Relaxed point defects in La5Ni11 (R3m)

Each is one defect in a periodic cell, named by the atoms that it adds and removes. Nearby atoms may have rearranged, and its site needn't be the most stable one. Unless it was free, the lattice is the bulk crystal's, which may come from another functional.

One interstitial C atom (CLa15Ni33), relaxed in r2SCAN with the lattice free:
49
Lattice="5.3164 -9.0233 -0.1251 -5.1055 -3.0062 -8.3999 0.0507 5.9247 -8.3999" pbc="T T T"
Ni -1.22 -3.744 -15.315
Ni -3.819 0.563 -15.183
La 0.177 -6.062 -14.072
La -2.516 -1.721 -13.847
Ni 0.21 -3.094 -13.292
Ni -2.486 1.43 -13.173
La -5.042 -0.002 -12.621
La -2.525 4.358 -12.621
La -2.265 -4.652 -12.311
Ni -0.971 -6.902 -11.259
Ni 1.604 -6.886 -11.276
Ni 0.331 -4.647 -11.259
Ni -3.69 -2.262 -11.25
Ni -1.103 -2.304 -11.192
Ni 1.5 -2.348 -11.201
Ni -2.41 -0.083 -11.168
Ni -1.138 2.12 -11.168
La 0.2 -9.332 -9.547
La 3.02 -4.447 -9.547
La 0.226 -0.136 -9.499
Ni 0.361 -6.168 -9.322
Ni -2.36 -1.465 -9.054
Ni 2.6 -1.507 -9.061
Ni 0.084 2.767 -9.054
La -3.766 -3.786 -9
La -2.32 -7.209 -8.753
La -0.079 -3.326 -8.753
La -2.468 1.419 -8.567
Ni 4.519 -2.615 -8.231
C -0.059 -5.926 -7.536
Ni 1.477 -9.863 -7.064
Ni 4.119 -5.288 -7.064
Ni 0.222 -7.671 -6.999
Ni 1.593 -5.297 -6.999
Ni 2.576 -3.005 -6.915
Ni -1.225 -0.767 -6.916
Ni 1.347 -0.784 -6.947
Ni 0.046 1.435 -6.916
Ni -1.489 -5.1 -6.813
Ni -2.453 -2.907 -6.783
La 2.806 -7.58 -5.423
La 0.177 -2.894 -5.447
Ni 2.728 -4.568 -4.892
Ni 0.045 -0.032 -4.807
La 0.115 -6.026 -4.373
Ni 4.108 -8.332 -2.755
Ni 2.728 -6.059 -2.801
Ni 1.388 -3.826 -2.792
Ni 0.058 -1.607 -2.85
